Relaxed structures from a DFT study of Mo(CO) adsorbed on Si-terminated tetragonal MoSi2(112)

They can include metastable forms and reference structures, such as a clean host or a free molecule. Learned potentials proposed many of the starting structures, and made any amorphous part.

A slab (CMo25OSi60), relaxed in rev-vdW-DF2 with the first 48 atoms held:
87
Lattice="12.8556 0 0 -3.222 9.6417 0 0 0 25" pbc="T T F"
Si 3.178 3.18 6
Si 9.606 3.18 6
Si -0.039 6.394 6
Si 6.389 6.394 6
Si 3.172 9.608 6
Si 9.6 9.608 6
Si 5.609 2.397 6.673
Si 12.036 2.397 6.673
Si 2.392 5.611 6.673
Si 8.82 5.611 6.673
Si -0.825 8.825 6.673
Si 5.603 8.825 6.673
Mo 1.581 1.583 7.321
Mo 8.009 1.583 7.321
Mo 4.793 4.797 7.321
Mo 11.22 4.797 7.321
Mo 1.576 8.011 7.321
Mo 8.004 8.011 7.321
Si 3.982 0.769 7.968
Si 10.41 0.769 7.968
Si 0.765 3.983 7.968
Si 7.193 3.983 7.968
Si 3.977 7.197 7.968
Si 10.404 7.197 7.968
Si 3.196 3.199 8.641
Si 9.624 3.199 8.641
Si -0.02 6.413 8.641
Si 6.407 6.413 8.641
Si 3.191 9.627 8.641
Si 9.619 9.627 8.641
Mo 5.597 2.385 9.289
Mo 12.024 2.385 9.289
Mo 2.38 5.599 9.289
Mo 8.808 5.599 9.289
Mo -0.836 8.813 9.289
Mo 5.591 8.813 9.289
Si 1.57 1.571 9.937
Si 7.997 1.571 9.937
Si 4.781 4.785 9.937
Si 11.209 4.785 9.937
Si 1.564 7.999 9.937
Si 7.992 7.999 9.937
Si 4 0.787 10.609
Si 10.428 0.787 10.609
Si 0.784 4.001 10.609
Si 7.212 4.001 10.609
Si 3.995 7.215 10.609
Si 10.423 7.215 10.609
Mo 9.613 3.188 11.231
Mo 3.199 3.184 11.259
Mo -0.026 6.405 11.285
Mo 6.406 6.407 11.277
Mo 3.181 9.616 11.26
Mo 9.609 9.632 11.267
Si 5.607 2.402 11.848
Si 2.381 5.603 11.848
Si -0.847 8.837 11.848
Si 5.606 8.826 11.846
Si 12.045 2.388 11.88
Si 8.82 5.611 11.879
Si 11.218 4.793 12.543
Si 8.01 1.566 12.715
Si 4.796 4.783 12.75
Si 1.588 8 12.706
Si 1.571 1.581 12.768
Si 8.023 7.998 12.751
Mo 4.03 0.807 13.171
Mo 10.437 0.8 13.166
Mo 0.8 4.016 13.167
Mo 7.232 4.013 13.173
Mo 4.008 7.238 13.171
Mo 10.44 7.223 13.171
Si 9.608 3.161 13.826
Si 3.199 3.156 13.859
Si 6.424 6.386 13.87
Si 3.2 9.582 13.858
Si 9.626 9.612 13.872
Si -0.047 6.325 13.97
Si 5.82 2.317 14.325
Si 2.552 5.56 14.308
Si -0.602 8.724 14.29
Si 5.73 8.819 14.322
Si 12.003 2.476 14.424
Si 8.949 5.552 14.422
Mo 11.142 4.679 15.111
C 10.2 3.782 16.663
O 9.639 3.247 17.526

A slab (CMo25OSi60), relaxed in rev-vdW-DF2 with the first 48 atoms held:
87
Lattice="12.8556 0 0 -3.222 9.6417 0 0 0 25" pbc="T T F"
Si 3.178 3.18 6
Si 9.606 3.18 6
Si -0.039 6.394 6
Si 6.389 6.394 6
Si 3.172 9.608 6
Si 9.6 9.608 6
Si 5.609 2.397 6.673
Si 12.036 2.397 6.673
Si 2.392 5.611 6.673
Si 8.82 5.611 6.673
Si -0.825 8.825 6.673
Si 5.603 8.825 6.673
Mo 1.581 1.583 7.321
Mo 8.009 1.583 7.321
Mo 4.793 4.797 7.321
Mo 11.22 4.797 7.321
Mo 1.576 8.011 7.321
Mo 8.004 8.011 7.321
Si 3.982 0.769 7.968
Si 10.41 0.769 7.968
Si 0.765 3.983 7.968
Si 7.193 3.983 7.968
Si 3.977 7.197 7.968
Si 10.404 7.197 7.968
Si 3.196 3.199 8.641
Si 9.624 3.199 8.641
Si -0.02 6.413 8.641
Si 6.407 6.413 8.641
Si 3.191 9.627 8.641
Si 9.619 9.627 8.641
Mo 5.597 2.385 9.289
Mo 12.024 2.385 9.289
Mo 2.38 5.599 9.289
Mo 8.808 5.599 9.289
Mo -0.836 8.813 9.289
Mo 5.591 8.813 9.289
Si 1.57 1.571 9.937
Si 7.997 1.571 9.937
Si 4.781 4.785 9.937
Si 11.209 4.785 9.937
Si 1.564 7.999 9.937
Si 7.992 7.999 9.937
Si 4 0.787 10.609
Si 10.428 0.787 10.609
Si 0.784 4.001 10.609
Si 7.212 4.001 10.609
Si 3.995 7.215 10.609
Si 10.423 7.215 10.609
Mo 3.185 3.188 11.231
Mo 9.626 3.184 11.259
Mo -0.022 6.407 11.277
Mo 6.402 6.405 11.285
Mo 3.181 9.632 11.266
Mo 9.609 9.616 11.26
Si 12.034 2.402 11.848
Si 8.809 5.603 11.848
Si -0.822 8.827 11.846
Si 5.581 8.838 11.847
Si 5.617 2.388 11.881
Si 2.393 5.612 11.878
Si 4.79 4.793 12.543
Si 1.583 1.566 12.716
Si 11.224 4.784 12.749
Si 8.015 8 12.706
Si 7.998 1.581 12.769
Si 1.595 7.998 12.751
Mo 4.009 0.799 13.166
Mo 10.458 0.807 13.171
Mo 0.804 4.013 13.174
Mo 7.227 4.016 13.167
Mo -2.42 7.238 13.171
Mo 4.012 7.223 13.171
Si 3.181 3.16 13.827
Si 9.627 3.156 13.859
Si -0.004 6.385 13.87
Si 3.198 9.613 13.872
Si 9.628 9.581 13.858
Si 6.381 6.325 13.971
Si -0.606 2.316 14.325
Si 8.979 5.56 14.308
Si 5.826 8.725 14.29
Si -0.695 8.817 14.322
Si 5.575 2.476 14.427
Si 2.523 5.552 14.419
Mo 4.715 4.679 15.111
C 3.755 3.809 16.667
O 3.185 3.29 17.534

A slab (CMo25OSi60), relaxed in rev-vdW-DF2 with the first 48 atoms held:
87
Lattice="12.8556 0 0 -3.222 9.6417 0 0 0 25" pbc="T T F"
Si 3.178 3.18 6
Si 9.606 3.18 6
Si -0.039 6.394 6
Si 6.389 6.394 6
Si 3.172 9.608 6
Si 9.6 9.608 6
Si 5.609 2.397 6.673
Si 12.036 2.397 6.673
Si 2.392 5.611 6.673
Si 8.82 5.611 6.673
Si -0.825 8.825 6.673
Si 5.603 8.825 6.673
Mo 1.581 1.583 7.321
Mo 8.009 1.583 7.321
Mo 4.793 4.797 7.321
Mo 11.22 4.797 7.321
Mo 1.576 8.011 7.321
Mo 8.004 8.011 7.321
Si 3.982 0.769 7.968
Si 10.41 0.769 7.968
Si 0.765 3.983 7.968
Si 7.193 3.983 7.968
Si 3.977 7.197 7.968
Si 10.404 7.197 7.968
Si 3.196 3.199 8.641
Si 9.624 3.199 8.641
Si -0.02 6.413 8.641
Si 6.407 6.413 8.641
Si 3.191 9.627 8.641
Si 9.619 9.627 8.641
Mo 5.597 2.385 9.289
Mo 12.024 2.385 9.289
Mo 2.38 5.599 9.289
Mo 8.808 5.599 9.289
Mo -0.836 8.813 9.289
Mo 5.591 8.813 9.289
Si 1.57 1.571 9.937
Si 7.997 1.571 9.937
Si 4.781 4.785 9.937
Si 11.209 4.785 9.937
Si 1.564 7.999 9.937
Si 7.992 7.999 9.937
Si 4 0.787 10.609
Si 10.428 0.787 10.609
Si 0.784 4.001 10.609
Si 7.212 4.001 10.609
Si 3.995 7.215 10.609
Si 10.423 7.215 10.609
Mo -0.031 6.401 11.231
Mo 3.186 3.204 11.266
Mo 9.614 3.188 11.26
Mo 6.41 6.398 11.259
Mo 3.185 9.619 11.286
Mo 9.617 9.621 11.277
Si 5.586 2.41 11.848
Si 12.038 2.399 11.846
Si 8.818 5.616 11.848
Si 5.592 8.817 11.848
Si 2.401 5.602 11.882
Si -0.824 8.825 11.877
Si 1.573 8.007 12.543
Si 8.021 1.572 12.706
Si 11.222 4.78 12.715
Si 8.008 7.997 12.749
Si 1.6 1.571 12.751
Si 4.782 4.795 12.769
Mo 4.018 0.796 13.171
Mo 10.441 0.81 13.171
Mo 0.793 4.013 13.166
Mo 7.242 4.021 13.171
Mo -2.412 7.227 13.174
Mo 4.01 7.23 13.167
Si -0.035 6.373 13.828
Si 3.203 3.185 13.872
Si 9.634 3.153 13.858
Si 6.411 6.369 13.859
Si 9.635 9.599 13.87
Si 3.164 9.538 13.971
Si 5.835 2.294 14.29
Si -0.688 2.386 14.322
Si 9.035 5.528 14.324
Si 5.766 8.771 14.308
Si 2.359 5.689 14.428
Si -0.693 8.766 14.418
Mo 1.499 7.893 15.112
C 0.528 7.04 16.671
O -0.048 6.532 17.541

A slab (CMo25OSi60), relaxed in rev-vdW-DF2 with the first 48 atoms held:
87
Lattice="12.8556 0 0 -3.222 9.6417 0 0 0 25" pbc="T T F"
Si 3.178 3.18 6
Si 9.606 3.18 6
Si -0.039 6.394 6
Si 6.389 6.394 6
Si 3.172 9.608 6
Si 9.6 9.608 6
Si 5.609 2.397 6.673
Si 12.036 2.397 6.673
Si 2.392 5.611 6.673
Si 8.82 5.611 6.673
Si -0.825 8.825 6.673
Si 5.603 8.825 6.673
Mo 1.581 1.583 7.321
Mo 8.009 1.583 7.321
Mo 4.793 4.797 7.321
Mo 11.22 4.797 7.321
Mo 1.576 8.011 7.321
Mo 8.004 8.011 7.321
Si 3.982 0.769 7.968
Si 10.41 0.769 7.968
Si 0.765 3.983 7.968
Si 7.193 3.983 7.968
Si 3.977 7.197 7.968
Si 10.404 7.197 7.968
Si 3.196 3.199 8.641
Si 9.624 3.199 8.641
Si -0.02 6.413 8.641
Si 6.407 6.413 8.641
Si 3.191 9.627 8.641
Si 9.619 9.627 8.641
Mo 5.597 2.385 9.289
Mo 12.024 2.385 9.289
Mo 2.38 5.599 9.289
Mo 8.808 5.599 9.289
Mo -0.836 8.813 9.289
Mo 5.591 8.813 9.289
Si 1.57 1.571 9.937
Si 7.997 1.571 9.937
Si 4.781 4.785 9.937
Si 11.209 4.785 9.937
Si 1.564 7.999 9.937
Si 7.992 7.999 9.937
Si 4 0.787 10.609
Si 10.428 0.787 10.609
Si 0.784 4.001 10.609
Si 7.212 4.001 10.609
Si 3.995 7.215 10.609
Si 10.423 7.215 10.609
Mo -0.034 6.4 11.229
Mo 3.184 3.208 11.263
Mo 9.613 3.188 11.26
Mo 6.413 6.399 11.258
Mo 3.181 9.617 11.303
Mo 9.616 9.62 11.271
Si 5.584 2.41 11.848
Si 12.042 2.398 11.846
Si 8.821 5.617 11.846
Si 5.606 8.806 11.85
Si 2.394 5.606 11.886
Si -0.826 8.824 11.884
Si 1.572 8.005 12.567
Si 8.024 1.594 12.672
Si 11.209 4.779 12.732
Si 1.601 1.572 12.755
Si 4.783 4.805 12.759
Si 8 8.01 12.758
Mo 4.018 0.8 13.163
Mo 10.438 0.811 13.168
Mo 0.797 4.015 13.167
Mo 7.236 4.018 13.165
Mo -2.415 7.226 13.169
Mo 4.011 7.229 13.16
Si -0.042 6.383 13.803
Si 3.21 3.197 13.863
Si 9.616 3.176 13.86
Si 6.395 6.409 13.861
Si 9.632 9.614 13.861
Si 3.126 9.543 14.044
Si -0.736 2.426 14.322
Si 5.759 2.357 14.295
Si 8.922 5.616 14.325
Si 5.62 8.908 14.307
Si 2.363 5.703 14.447
Si -0.71 8.785 14.444
Mo 1.535 7.956 15.12
C 2.434 8.88 16.691
O 2.963 9.441 17.561

A slab (CMo25OSi60), relaxed in rev-vdW-DF2 with the first 48 atoms held:
87
Lattice="12.8556 0 0 -3.222 9.6417 0 0 0 25" pbc="T T F"
Si 3.178 3.18 6
Si 9.606 3.18 6
Si -0.039 6.394 6
Si 6.389 6.394 6
Si 3.172 9.608 6
Si 9.6 9.608 6
Si 5.609 2.397 6.673
Si 12.036 2.397 6.673
Si 2.392 5.611 6.673
Si 8.82 5.611 6.673
Si -0.825 8.825 6.673
Si 5.603 8.825 6.673
Mo 1.581 1.583 7.321
Mo 8.009 1.583 7.321
Mo 4.793 4.797 7.321
Mo 11.22 4.797 7.321
Mo 1.576 8.011 7.321
Mo 8.004 8.011 7.321
Si 3.982 0.769 7.968
Si 10.41 0.769 7.968
Si 0.765 3.983 7.968
Si 7.193 3.983 7.968
Si 3.977 7.197 7.968
Si 10.404 7.197 7.968
Si 3.196 3.199 8.641
Si 9.624 3.199 8.641
Si -0.02 6.413 8.641
Si 6.407 6.413 8.641
Si 3.191 9.627 8.641
Si 9.619 9.627 8.641
Mo 5.597 2.385 9.289
Mo 12.024 2.385 9.289
Mo 2.38 5.599 9.289
Mo 8.808 5.599 9.289
Mo -0.836 8.813 9.289
Mo 5.591 8.813 9.289
Si 1.57 1.571 9.937
Si 7.997 1.571 9.937
Si 4.781 4.785 9.937
Si 11.209 4.785 9.937
Si 1.564 7.999 9.937
Si 7.992 7.999 9.937
Si 4 0.787 10.609
Si 10.428 0.787 10.609
Si 0.784 4.001 10.609
Si 7.212 4.001 10.609
Si 3.995 7.215 10.609
Si 10.423 7.215 10.609
Mo 3.18 9.615 11.231
Mo 3.195 3.194 11.277
Mo 9.618 3.191 11.286
Mo -0.03 6.402 11.26
Mo 6.397 6.418 11.267
Mo 9.621 9.612 11.259
Si 12.026 2.389 11.847
Si 2.395 5.612 11.846
Si 8.797 5.623 11.848
Si -0.827 8.83 11.848
Si 5.609 2.397 11.879
Si 5.612 8.816 11.88
Si 8.007 1.579 12.543
Si 11.231 4.786 12.707
Si 1.577 7.994 12.716
Si 1.585 1.57 12.751
Si 4.812 4.785 12.751
Si 7.993 8.009 12.768
Mo 4.02 0.8 13.174
Mo 10.444 0.802 13.167
Mo 0.796 4.024 13.171
Mo 7.23 4.009 13.171
Mo -2.404 7.235 13.171
Mo 4.004 7.227 13.166
Si 3.174 9.589 13.826
Si 3.212 3.174 13.87
Si -0.013 6.369 13.858
Si 6.415 6.399 13.872
Si 9.621 9.585 13.859
Si 9.598 3.112 13.97
Si -0.662 2.348 14.307
Si 9.04 5.513 14.291
Si 2.515 5.608 14.323
Si -0.615 8.747 14.325
Si 5.738 2.338 14.422
Si 5.57 8.905 14.424
Mo 7.931 1.466 15.111
C 6.988 0.569 16.662
O 6.426 0.032 17.523
